Relaxed structures from a DFT study of dicobalt hexacarbonyl tert-butylacetylene adsorbed on α-quartz SiO2(0001) with 9.7 geminal silanols per nm²

They can include metastable forms and reference structures, such as a clean host or a free molecule. Learned potentials proposed many of the starting structures, and made any amorphous part.

A slab (C12Co2H38O90Si35), relaxed in r2SCAN+rVV10 with the first 56 atoms held:
177
Lattice="12.8783 0 0 -6.4392 11.153 0 0 0 33" pbc="T T F"
O 4.898 0.035 5
H 0.004 0.703 5.009
O 0.299 1.628 5
H 8.283 2.296 5.009
O 8.578 3.221 5
H 3.683 3.89 5.009
O 3.978 4.815 5
H -0.916 5.483 5.009
O -0.621 6.408 5
H 7.363 7.076 5.009
O 7.658 8.001 5
H 2.764 8.669 5.009
O 3.058 9.595 5
H -1.836 10.263 5.009
H 6.634 0.006 5.192
H 2.035 1.599 5.192
H 10.314 3.192 5.192
H 5.714 4.786 5.192
H 1.115 6.379 5.192
H -3.485 7.972 5.192
H 4.794 9.565 5.192
O 7.541 0.274 5.441
O 2.942 1.867 5.441
O -1.658 3.46 5.441
O 6.621 5.053 5.441
O 2.022 6.647 5.441
O -2.578 8.24 5.441
O 5.701 9.833 5.441
Si 4.106 0.968 6.098
Si -0.493 2.562 6.098
Si 7.786 4.155 6.098
Si 3.187 5.748 6.098
Si -1.413 7.341 6.098
Si 6.866 8.935 6.098
Si 2.267 10.528 6.098
O 9.677 0.513 6.697
O 5.077 2.107 6.697
O 0.478 3.7 6.697
O 8.757 5.293 6.697
O 4.157 6.887 6.697
O -0.442 8.48 6.697
O -5.042 10.073 6.697
O -0.869 1.538 7.291
O 7.41 3.131 7.291
O 2.81 4.724 7.291
O -1.789 6.317 7.291
O 6.49 7.911 7.291
O 1.891 9.504 7.291
O -2.709 11.097 7.291
Si 10.744 0.739 7.89
Si 6.144 2.333 7.89
Si 1.545 3.926 7.89
Si -3.054 5.519 7.89
Si 5.224 7.113 7.89
Si 0.625 8.706 7.89
Si -3.974 10.299 7.89
O 6.616 0.914 8.487
O 2.015 2.505 8.484
O 10.295 4.1 8.489
O 5.695 5.692 8.483
O 1.102 7.288 8.486
O -3.504 8.879 8.485
O 4.779 10.47 8.479
O 10.068 1.57 9.097
O 5.462 3.168 9.094
O 0.872 4.761 9.097
O 9.141 6.356 9.092
O 4.549 7.947 9.098
O -0.053 9.543 9.095
O -4.649 11.134 9.097
Si 1.751 1.476 9.701
Si 10.025 3.064 9.7
Si 5.426 4.662 9.698
Si 0.834 6.255 9.699
Si -3.775 7.848 9.699
Si 4.512 9.444 9.697
Si -0.089 11.036 9.703
O 4.902 0.094 10.387
O 0.299 1.681 10.38
O 8.568 3.259 10.369
O 3.978 4.876 10.381
O -0.623 6.458 10.367
O 7.657 8.061 10.385
O 3.062 9.656 10.376
O 7.496 0.121 10.818
O 2.898 1.72 10.814
O -1.711 3.299 10.821
O 6.574 4.898 10.812
O 1.972 6.494 10.822
O -2.628 8.082 10.815
O 5.655 9.688 10.812
Si 4.194 1.044 11.49
Si -0.411 2.621 11.488
Si 7.87 4.211 11.474
Si 3.272 5.816 11.492
Si -1.327 7.403 11.474
Si 6.949 9.01 11.489
Si 2.356 10.597 11.486
O 9.861 0.537 11.999
O 5.263 2.139 11.997
O 0.657 3.72 11.989
O 8.958 5.3 11.951
O 4.338 6.911 12.003
O -0.256 8.498 11.97
O -4.862 10.11 11.99
O 3.735 0.225 12.806
O -0.859 1.799 12.806
O 7.424 3.401 12.8
O 2.817 4.984 12.802
O -1.77 6.572 12.79
O 6.492 8.191 12.803
O 1.904 9.761 12.795
Si 10.768 0.898 13.296
Si 6.174 2.498 13.292
Si 1.563 4.083 13.284
Si -3.036 5.673 13.255
Si 5.253 7.274 13.295
Si 0.647 8.862 13.266
Si -3.948 10.46 13.284
O 6.916 1.246 14
O 2.29 2.84 14.017
O -2.317 4.433 14.005
O 6.01 6.028 13.994
O 1.37 7.613 13.998
O -3.194 9.2 13.965
O 5.061 10.803 14.016
H 0.967 6.731 14.144
H -3.607 8.326 14.129
H 6.495 0.388 14.206
H 1.883 1.974 14.216
H 10.161 3.555 14.172
H 5.606 5.164 14.209
O 8.912 6.609 14.216
H -1.245 9.587 14.233
H 4.655 9.934 14.206
O 1.573 0.183 14.316
H 8.888 1.61 14.293
O 9.842 1.807 14.294
H 4.303 3.195 14.313
O 5.254 3.399 14.3
H -0.316 4.785 14.279
O 0.632 5.004 14.269
H 7.962 6.397 14.261
H 3.368 7.965 14.29
O 4.321 8.16 14.307
O -0.286 9.759 14.266
H -5.818 11.131 14.325
H -1.384 7.17 15.337
C -1.532 7.158 16.406
O 7.581 8.184 16.432
H 0.974 8.893 16.463
O 8.179 4.836 16.561
H 1.415 6.332 16.577
O -1.965 10.872 16.603
O -0.623 3.547 16.769
C -4.253 8.187 16.899
C 9.159 5.242 16.989
C -2.195 9.829 17.016
C -1.21 4.458 17.136
C -0.876 7.305 17.567
Co -2.615 8.234 17.601
C 0.998 8.899 17.553
Co -2.171 5.824 17.658
C 1.425 6.435 17.663
H 2.027 9.069 17.88
H 0.389 9.732 17.908
H 2.447 6.654 17.981
H 1.13 5.481 18.104
C 0.492 7.566 18.124
C -2.835 8.533 19.347
C -2.278 5.543 19.416
C 0.487 7.633 19.65
H 1.498 7.823 20.015
H -0.156 8.439 20.006
H 0.141 6.696 20.087
O -2.347 5.365 20.542
O -2.978 8.723 20.464

A slab (C12Co2H38O90Si35), relaxed in r2SCAN+rVV10 with the first 56 atoms held:
177
Lattice="12.8783 0 0 -6.4392 11.153 0 0 0 33" pbc="T T F"
O 4.898 0.035 5
H 0.004 0.703 5.009
O 0.299 1.628 5
H 8.283 2.296 5.009
O 8.578 3.221 5
H 3.683 3.89 5.009
O 3.978 4.815 5
H -0.916 5.483 5.009
O -0.621 6.408 5
H 7.363 7.076 5.009
O 7.658 8.001 5
H 2.764 8.669 5.009
O 3.058 9.595 5
H -1.836 10.263 5.009
H 6.634 0.006 5.192
H 2.035 1.599 5.192
H 10.314 3.192 5.192
H 5.714 4.786 5.192
H 1.115 6.379 5.192
H -3.485 7.972 5.192
H 4.794 9.565 5.192
O 7.541 0.274 5.441
O 2.942 1.867 5.441
O -1.658 3.46 5.441
O 6.621 5.053 5.441
O 2.022 6.647 5.441
O -2.578 8.24 5.441
O 5.701 9.833 5.441
Si 4.106 0.968 6.098
Si -0.493 2.562 6.098
Si 7.786 4.155 6.098
Si 3.187 5.748 6.098
Si -1.413 7.341 6.098
Si 6.866 8.935 6.098
Si 2.267 10.528 6.098
O 9.677 0.513 6.697
O 5.077 2.107 6.697
O 0.478 3.7 6.697
O 8.757 5.293 6.697
O 4.157 6.887 6.697
O -0.442 8.48 6.697
O -5.042 10.073 6.697
O -0.869 1.538 7.291
O 7.41 3.131 7.291
O 2.81 4.724 7.291
O -1.789 6.317 7.291
O 6.49 7.911 7.291
O 1.891 9.504 7.291
O -2.709 11.097 7.291
Si 10.744 0.739 7.89
Si 6.144 2.333 7.89
Si 1.545 3.926 7.89
Si -3.054 5.519 7.89
Si 5.224 7.113 7.89
Si 0.625 8.706 7.89
Si -3.974 10.299 7.89
O 6.615 0.912 8.483
O 2.02 2.507 8.486
O 10.296 4.099 8.485
O 5.696 5.69 8.477
O 1.097 7.287 8.487
O -3.504 8.877 8.48
O 4.775 10.473 8.49
O 10.06 1.576 9.091
O 5.467 3.167 9.097
O 0.867 4.763 9.095
O 9.149 6.355 9.097
O 4.55 7.943 9.098
O -0.055 9.542 9.094
O -4.646 11.133 9.098
Si 1.755 1.474 9.7
Si 10.025 3.068 9.699
Si 5.429 4.663 9.695
Si 0.832 6.257 9.703
Si -3.767 7.85 9.7
Si 4.507 9.437 9.701
Si -0.09 11.036 9.699
O 4.903 0.095 10.386
O 0.299 1.675 10.371
O 8.58 3.284 10.386
O 3.979 4.874 10.375
O -0.615 6.467 10.39
O 7.662 8.059 10.382
O 3.05 9.628 10.371
O 7.499 0.119 10.81
O 2.896 1.715 10.82
O -1.705 3.3 10.814
O 6.573 4.91 10.809
O 1.979 6.495 10.817
O -2.617 8.098 10.809
O 5.65 9.675 10.821
Si 4.195 1.038 11.493
Si -0.406 2.62 11.476
Si 7.869 4.236 11.485
Si 3.276 5.816 11.486
Si -1.324 7.421 11.489
Si 6.95 8.999 11.489
Si 2.354 10.583 11.475
O 9.886 0.515 11.951
O 5.26 2.135 12.003
O 0.667 3.716 11.97
O 8.93 5.344 11.981
O 4.344 6.908 11.997
O -0.255 8.515 11.996
O -4.864 10.099 11.994
O 3.736 0.21 12.804
O -0.85 1.793 12.794
O 7.413 3.418 12.801
O 2.823 4.983 12.796
O -1.788 6.605 12.805
O 6.501 8.175 12.805
O 1.905 9.777 12.802
Si 10.763 0.893 13.258
Si 6.176 2.5 13.294
Si 1.565 4.085 13.268
Si -3.031 5.684 13.276
Si 5.25 7.272 13.294
Si 0.654 8.875 13.293
Si -3.954 10.459 13.288
O -2.276 4.416 13.939
O 6.934 1.252 13.99
O 2.286 2.841 14.01
O 5.985 6.025 14.016
O 1.396 7.622 14
O -3.224 9.212 14.013
O 5.038 10.812 14.022
H 10.185 3.544 14.105
H 6.528 0.39 14.208
O 9.826 1.833 14.21
H 1.886 1.958 14.158
H -0.334 4.815 14.213
H 5.579 5.156 14.207
H 0.973 6.765 14.204
H -3.632 8.348 14.215
H 4.639 9.932 14.183
H 0.613 0.002 14.306
O 1.561 0.224 14.282
H 8.875 1.621 14.25
H 4.291 3.189 14.293
O 5.244 3.385 14.307
O 0.625 4.986 14.258
H 7.98 6.348 14.325
O 8.932 6.55 14.318
H 3.369 7.981 14.289
O 4.323 8.18 14.291
H -1.216 9.569 14.315
O -0.265 9.775 14.3
H -0.534 2.461 15.364
O 8.406 3.479 16.317
C -0.708 2.484 16.429
H 1.745 4.298 16.527
O -1.155 6.19 16.499
O 9.001 0.148 16.608
H 2.243 1.741 16.653
C 9.434 3.505 16.819
C -1.397 5.163 16.942
O 6.666 10.069 16.871
C 9.975 0.572 17.031
C 6.056 10.972 17.221
C -0.083 2.671 17.602
Co -1.828 3.585 17.565
C 1.764 4.299 17.617
Co 11.51 1.181 17.704
C 2.228 1.841 17.739
H 2.787 4.479 17.952
H 1.143 5.124 17.972
H 3.239 2.073 18.081
H 1.937 0.883 18.172
C 1.27 2.958 18.182
C -2.098 3.93 19.295
C 11.378 0.945 19.467
C 1.238 3.028 19.707
H 0.921 2.078 20.139
H 2.236 3.254 20.089
H 0.559 3.809 20.052
O -2.271 4.146 20.403
O 11.291 0.794 20.596

A slab (C12Co2H38O90Si35), relaxed in r2SCAN+rVV10 with the first 56 atoms held:
177
Lattice="12.8783 0 0 -6.4392 11.153 0 0 0 33" pbc="T T F"
O 4.898 0.035 5
H 0.004 0.703 5.009
O 0.299 1.628 5
H 8.283 2.296 5.009
O 8.578 3.221 5
H 3.683 3.89 5.009
O 3.978 4.815 5
H -0.916 5.483 5.009
O -0.621 6.408 5
H 7.363 7.076 5.009
O 7.658 8.001 5
H 2.764 8.669 5.009
O 3.058 9.595 5
H -1.836 10.263 5.009
H 6.634 0.006 5.192
H 2.035 1.599 5.192
H 10.314 3.192 5.192
H 5.714 4.786 5.192
H 1.115 6.379 5.192
H -3.485 7.972 5.192
H 4.794 9.565 5.192
O 7.541 0.274 5.441
O 2.942 1.867 5.441
O -1.658 3.46 5.441
O 6.621 5.053 5.441
O 2.022 6.647 5.441
O -2.578 8.24 5.441
O 5.701 9.833 5.441
Si 4.106 0.968 6.098
Si -0.493 2.562 6.098
Si 7.786 4.155 6.098
Si 3.187 5.748 6.098
Si -1.413 7.341 6.098
Si 6.866 8.935 6.098
Si 2.267 10.528 6.098
O 9.677 0.513 6.697
O 5.077 2.107 6.697
O 0.478 3.7 6.697
O 8.757 5.293 6.697
O 4.157 6.887 6.697
O -0.442 8.48 6.697
O -5.042 10.073 6.697
O -0.869 1.538 7.291
O 7.41 3.131 7.291
O 2.81 4.724 7.291
O -1.789 6.317 7.291
O 6.49 7.911 7.291
O 1.891 9.504 7.291
O -2.709 11.097 7.291
Si 10.744 0.739 7.89
Si 6.144 2.333 7.89
Si 1.545 3.926 7.89
Si -3.054 5.519 7.89
Si 5.224 7.113 7.89
Si 0.625 8.706 7.89
Si -3.974 10.299 7.89
O 6.614 0.913 8.484
O 2.014 2.507 8.491
O 10.296 4.099 8.485
O 5.7 5.691 8.477
O 1.097 7.287 8.486
O -3.503 8.877 8.479
O 4.778 10.473 8.488
O 10.061 1.575 9.093
O 5.465 3.167 9.095
O 0.867 4.765 9.094
O 9.15 6.354 9.098
O 4.548 7.946 9.098
O -0.054 9.542 9.095
O -4.647 11.13 9.098
Si 1.75 1.47 9.702
Si 10.026 3.068 9.699
Si 5.428 4.664 9.693
Si 0.831 6.258 9.702
Si -3.765 7.85 9.699
Si 4.511 9.44 9.702
Si -0.092 11.036 9.7
O 4.899 0.094 10.385
O 0.29 1.656 10.371
O 8.58 3.284 10.384
O 3.977 4.879 10.366
O -0.616 6.468 10.389
O 7.663 8.056 10.382
O 3.058 9.645 10.378
O 7.495 0.122 10.812
O 2.891 1.711 10.823
O -1.703 3.299 10.813
O 6.568 4.903 10.812
O 1.977 6.498 10.817
O -2.616 8.099 10.809
O 5.654 9.675 10.82
Si 4.191 1.035 11.494
Si -0.406 2.612 11.473
Si 7.866 4.231 11.485
Si 3.277 5.819 11.481
Si -1.324 7.42 11.489
Si 6.953 8.997 11.489
Si 2.351 10.593 11.481
O 9.864 0.539 11.973
O 5.258 2.131 12.003
O 0.686 3.693 11.952
O 8.922 5.342 11.982
O 4.346 6.91 11.993
O -0.256 8.512 12.001
O -4.858 10.095 11.994
O 3.737 0.207 12.807
O -0.858 1.801 12.801
O 7.417 3.407 12.801
O 2.831 4.979 12.787
O -1.793 6.6 12.8
O 6.502 8.174 12.806
O 1.904 9.779 12.803
Si 10.763 0.894 13.272
Si 6.174 2.495 13.294
Si 1.571 4.082 13.254
Si -3.036 5.683 13.274
Si 5.251 7.269 13.291
Si 0.659 8.868 13.295
Si -3.954 10.458 13.292
O -2.279 4.412 13.934
O 6.927 1.248 13.997
O 2.297 2.847 14.01
O 5.987 6.021 14.009
O 1.409 7.618 13.994
O -3.225 9.212 14.02
O 5.054 10.799 14
H 10.178 3.551 14.131
H 6.518 0.383 14.199
H 1.896 1.97 14.176
H -0.346 4.8 14.168
O 0.609 4.992 14.208
H 5.576 5.155 14.206
H 0.983 6.765 14.208
H -3.633 8.347 14.216
H 4.65 9.922 14.171
H 0.595 0.015 14.256
O 1.548 0.216 14.281
H 8.885 1.612 14.281
O 9.843 1.797 14.279
H 4.296 3.189 14.301
O 5.248 3.387 14.305
H 7.975 6.344 14.322
O 8.928 6.546 14.319
H 3.379 7.962 14.315
O 4.328 8.179 14.291
H -1.202 9.559 14.342
O -0.254 9.772 14.307
H -0.404 2.573 15.345
O -0.914 6.612 16.245
C -0.387 2.763 16.408
O 2.391 5.575 16.542
H 6.052 10.873 16.472
O 8.861 3.687 16.578
H 10.159 0.744 16.732
C -1.048 5.606 16.773
O 3.061 1.358 16.901
C 9.926 3.796 16.981
C 1.826 4.678 16.969
C 2.234 2.084 17.213
C -0.635 2.173 17.587
Co -1.314 4.025 17.552
C 6.179 10.895 17.555
Co 1.009 3.251 17.664
C 10.309 0.664 17.811
H -5.638 11.012 17.78
H 5.849 9.935 17.959
H 3.552 10.824 18.134
C 11.787 0.873 18.179
H 9.676 1.402 18.306
C -1.591 4.349 19.284
C 1.273 3.384 19.424
C 11.947 0.853 19.697
H 0.12 0.928 19.98
H 5.116 11.071 20.1
H 11.406 1.678 20.163
O -1.768 4.554 20.393
O 1.439 3.474 20.55

A slab (C12Co2H38O90Si35), relaxed in r2SCAN+rVV10 with the first 56 atoms held:
177
Lattice="12.8783 0 0 -6.4392 11.153 0 0 0 33" pbc="T T F"
O 4.898 0.035 5
H 0.004 0.703 5.009
O 0.299 1.628 5
H 8.283 2.296 5.009
O 8.578 3.221 5
H 3.683 3.89 5.009
O 3.978 4.815 5
H -0.916 5.483 5.009
O -0.621 6.408 5
H 7.363 7.076 5.009
O 7.658 8.001 5
H 2.764 8.669 5.009
O 3.058 9.595 5
H -1.836 10.263 5.009
H 6.634 0.006 5.192
H 2.035 1.599 5.192
H 10.314 3.192 5.192
H 5.714 4.786 5.192
H 1.115 6.379 5.192
H -3.485 7.972 5.192
H 4.794 9.565 5.192
O 7.541 0.274 5.441
O 2.942 1.867 5.441
O -1.658 3.46 5.441
O 6.621 5.053 5.441
O 2.022 6.647 5.441
O -2.578 8.24 5.441
O 5.701 9.833 5.441
Si 4.106 0.968 6.098
Si -0.493 2.562 6.098
Si 7.786 4.155 6.098
Si 3.187 5.748 6.098
Si -1.413 7.341 6.098
Si 6.866 8.935 6.098
Si 2.267 10.528 6.098
O 9.677 0.513 6.697
O 5.077 2.107 6.697
O 0.478 3.7 6.697
O 8.757 5.293 6.697
O 4.157 6.887 6.697
O -0.442 8.48 6.697
O -5.042 10.073 6.697
O -0.869 1.538 7.291
O 7.41 3.131 7.291
O 2.81 4.724 7.291
O -1.789 6.317 7.291
O 6.49 7.911 7.291
O 1.891 9.504 7.291
O -2.709 11.097 7.291
Si 10.744 0.739 7.89
Si 6.144 2.333 7.89
Si 1.545 3.926 7.89
Si -3.054 5.519 7.89
Si 5.224 7.113 7.89
Si 0.625 8.706 7.89
Si -3.974 10.299 7.89
O 6.622 0.913 8.48
O 2.016 2.508 8.489
O 10.295 4.099 8.487
O 5.694 5.692 8.486
O 1.099 7.286 8.482
O -3.505 8.88 8.49
O 4.776 10.469 8.479
O 10.071 1.571 9.098
O 5.466 3.166 9.097
O 0.866 4.764 9.095
O 9.148 6.355 9.095
O 4.54 7.946 9.093
O -0.051 9.541 9.097
O -4.652 11.138 9.094
Si 1.751 1.477 9.704
Si 10.028 3.065 9.7
Si 5.429 4.66 9.7
Si 0.832 6.258 9.699
Si -3.77 7.846 9.704
Si 4.501 9.441 9.694
Si -0.088 11.038 9.697
O 4.9 0.101 10.368
O 0.302 1.687 10.388
O 8.57 3.257 10.369
O 3.978 4.862 10.381
O -0.614 6.477 10.384
O 7.653 8.044 10.38
O 3.053 9.655 10.374
O 7.49 0.124 10.819
O 2.896 1.716 10.82
O -1.708 3.305 10.82
O 6.577 4.898 10.812
O 1.982 6.498 10.811
O -2.628 8.086 10.822
O 5.645 9.675 10.811
Si 4.197 1.037 11.485
Si -0.41 2.63 11.494
Si 7.873 4.209 11.475
Si 3.272 5.811 11.484
Si -1.327 7.413 11.495
Si 6.946 9.002 11.475
Si 2.349 10.598 11.485
O 9.857 0.541 11.99
O 5.262 2.131 12
O 0.655 3.727 12.002
O 8.963 5.292 11.959
O 4.353 6.902 11.98
O -0.269 8.511 12.015
O -4.865 10.106 11.955
O 3.748 0.194 12.787
O -0.866 1.805 12.808
O 7.42 3.402 12.799
O 2.815 4.999 12.803
O -1.779 6.572 12.799
O 6.494 8.192 12.804
O 1.905 9.768 12.799
Si 10.759 0.902 13.289
Si 6.17 2.501 13.294
Si 1.567 4.091 13.295
Si -3.032 5.665 13.267
Si 5.247 7.273 13.277
Si 0.654 8.871 13.3
Si -3.957 10.458 13.253
O 6.911 1.259 14.016
O 2.311 2.846 14.01
O -2.307 4.431 14.019
O 5.994 6.041 14.014
O 1.398 7.618 14.005
O -3.27 9.193 13.98
O 5.06 10.798 13.995
H -3.677 8.315 14.118
H 0.596 0.048 14.216
O 1.552 0.234 14.23
H 6.501 0.394 14.222
H 1.906 1.97 14.173
H 10.163 3.562 14.208
H 5.6 5.163 14.199
H 7.933 6.355 14.217
O 8.884 6.573 14.23
H 0.984 6.755 14.206
H 4.643 9.929 14.159
H 8.879 1.599 14.298
O 9.834 1.794 14.298
H 4.296 3.212 14.297
O 5.247 3.417 14.287
H -0.303 4.794 14.317
O 0.649 4.994 14.303
H 3.352 7.968 14.264
O 4.307 8.167 14.276
O -0.235 9.789 14.318
H -1.174 9.565 14.415
H 7.106 8.722 15.41
O -1.838 7.729 16.326
O -2.436 11.029 16.361
C 7.307 8.749 16.47
H 4.856 6.971 16.665
H 4.378 9.525 16.67
O -0.073 1.182 16.756
O 7.7 5.048 16.784
C -2.849 7.732 16.862
C -3.385 10.664 16.885
C 0.548 0.301 17.14
C 7.971 6.097 17.149
Co -4.445 7.708 17.656
C 6.695 8.632 17.659
Co -4.892 10.116 17.665
C 4.843 7.016 17.755
C 4.387 9.478 17.76
H 5.459 6.207 18.149
H 3.818 6.857 18.096
H 3.374 9.263 18.106
H 4.677 10.455 18.15
C 5.343 8.381 18.256
C -4.146 7.466 19.398
C -4.715 10.45 19.409
C 5.381 8.385 19.782
H 6.049 7.61 20.161
H 4.382 8.195 20.179
H 5.718 9.349 20.165
O -3.957 7.314 20.514
O -4.603 10.661 20.526
